Relaxed point defects in LiMgTeBr (Pca21)

Each is one defect in a periodic cell, named by the atoms that it adds and removes. Nearby atoms may have rearranged, and its site needn't be the most stable one. Unless it was free, the lattice is the bulk crystal's, which may come from another functional.

Se in place of one Br atom (Br11Li12Mg12SeTe12, charge +1), relaxed in r2SCAN+rVV10:
48
Lattice="-7.508 0 7.1336 0 -8.7048 7.1336 7.508 8.7048 7.1336" pbc="T T T"
Te 0.379 1.474 2.79
Mg -0.599 -0.959 3.697
Br -0.624 -5.509 6.15
Te 3.279 1.269 6.27
Li 0.845 -3.542 6.37
Br 3.313 5.358 6.492
Te -0.533 -1.234 6.578
Br -0.604 3.264 6.601
Mg -3.328 -1.046 7.023
Li -2.961 -5.381 7.245
Mg 0.739 1.169 7.267
Li 4.672 3.345 7.33
Te 4.335 -1.359 9.577
Mg -0.732 -1.009 9.583
Br -3.219 -5.418 9.802
Te -3.446 -1.098 9.779
Br 4.34 3.283 9.867
Te 0.557 1.359 10.005
Br -3.314 3.47 9.976
Br 0.636 5.384 9.981
Te 4.327 7.427 9.989
Br -6.983 -3.267 10.092
Mg 3.254 0.978 10.523
Mg -4.475 -7.621 10.557
Li -4.477 -3.42 10.636
Mg -4.497 1.276 10.667
Li 6.753 3.211 10.687
Li -0.883 3.517 10.853
Li 3.016 5.232 10.934
Li 2.863 -3.124 11.1
Se 0.243 -2.794 11.121
Li -0.966 -5.132 11.175
Br -4.199 -3.418 13.205
Te -4.357 -7.365 13.32
Te -0.368 -1.53 13.305
Te 3.405 1.127 13.273
Br -0.499 3.334 13.406
Te -0.454 7.411 13.398
Br 3.196 5.332 13.51
Mg 0.755 1.068 13.792
Mg -3.144 -1.179 13.941
Mg -6.916 -7.631 14.307
Mg 4.496 -1.136 14.375
Li 0.805 5.292 14.533
Li -3.031 -5.341 14.57
Li 0.949 -3.579 14.619
Te 0.505 1.118 16.597
Mg -0.62 -1.106 17.769

Se in place of one Br atom (Br23Li24Mg24SeTe24, charge -1), relaxed in r2SCAN+rVV10:
96
Lattice="-7.508 -8.7048 -7.1336 -7.508 8.7048 -7.1336 15.0161 0 -7.1336" pbc="T T T"
Te 0.489 1.207 -18.699
Mg -0.628 -1.142 -17.899
Mg -4.355 1.075 -17.91
Mg 3.116 1.09 -17.911
Li 2.978 -3.422 -17.657
Te -8.03 -1.29 -15.178
Te -4.279 1.258 -15.154
Te 3.233 1.251 -15.153
Br -4.334 -3.333 -15.074
Br 3.19 -3.333 -15.075
Te -0.525 -1.309 -15.145
Br -0.592 3.286 -15.058
Br 3.202 5.378 -15.084
Mg 0.611 1.072 -14.35
Mg -10.646 -1.086 -14.341
Mg -3.137 -1.094 -14.331
Mg 4.399 -1.096 -14.299
Mg -6.896 1.071 -14.348
Li 0.781 5.292 -14.153
Li 4.586 -5.292 -14.064
Li 0.8 -3.429 -14.086
Li -2.966 3.396 -14.103
Li 4.528 3.399 -14.109
Te 0.526 -7.429 -11.588
Te -10.747 -1.283 -11.598
Te -3.232 -1.287 -11.585
Te 4.314 -1.273 -11.557
Te -6.98 1.268 -11.602
Te 0.529 1.269 -11.591
Te 4.26 7.398 -11.589
Br -3.171 -5.387 -11.508
Br 4.328 -5.415 -11.491
Se 8.127 -3.422 -11.533
Br -6.934 -3.319 -11.522
Br 0.581 -3.333 -11.499
Te 7.997 1.205 -11.548
Br -10.658 3.294 -11.503
Br -3.178 3.306 -11.511
Br 4.33 3.307 -11.514
Br 8.084 5.335 -11.505
Br 0.575 5.367 -11.527
Mg 7.022 -1.326 -10.839
Mg -8.138 -1.078 -10.771
Mg -0.609 -1.092 -10.773
Mg -4.374 1.07 -10.762
Mg 3.153 1.055 -10.78
Mg 10.623 1.05 -10.764
Mg -0.609 7.61 -10.802
Li 6.819 -5.214 -10.572
Li 10.358 -3.414 -10.596
Li -8.29 -5.302 -10.52
Li -0.778 -5.307 -10.52
Li -4.544 -3.414 -10.516
Li 3.009 -3.41 -10.54
Li 6.729 3.35 -10.528
Li -8.298 3.396 -10.523
Li -0.778 3.396 -10.534
Li -4.536 5.286 -10.528
Li 2.964 5.269 -10.531
Te -4.278 -7.427 -8.014
Br -8.069 -5.401 -7.976
Br -4.329 -3.313 -7.966
Te -8.017 -1.288 -8.048
Te -0.535 -1.283 -8.024
Te 6.979 -1.273 -8.03
Te -4.285 1.273 -8.017
Te 3.23 1.27 -8.028
Te 10.757 1.281 -8.01
Te -8.012 7.428 -8.02
Br -0.59 -5.394 -7.938
Br 3.171 -3.328 -7.938
Br -8.077 3.302 -7.938
Br -0.581 3.313 -7.946
Br 6.936 3.309 -7.937
Br -4.328 5.373 -7.945
Mg -6.899 -7.609 -7.173
Mg -3.158 -1.097 -7.185
Mg 4.39 -1.087 -7.214
Mg 11.88 -1.103 -7.216
Mg -6.897 1.052 -7.159
Mg 0.615 1.069 -7.207
Mg 8.133 1.057 -7.209
Li 0.778 -3.414 -6.962
Li 4.543 3.392 -6.961
Li -6.731 5.284 -6.959
Li 0.779 5.289 -6.96
Li -3.003 -5.279 -6.939
Li -2.976 3.395 -6.949
Li -6.735 -3.403 -6.818
Te 4.272 -1.288 -4.459
Te 0.538 1.282 -4.46
Br 0.583 -3.327 -4.376
Te -3.202 -1.285 -4.445
Br -3.178 3.303 -4.373
Mg -0.606 -1.075 -3.631
Mg 3.147 1.077 -3.626
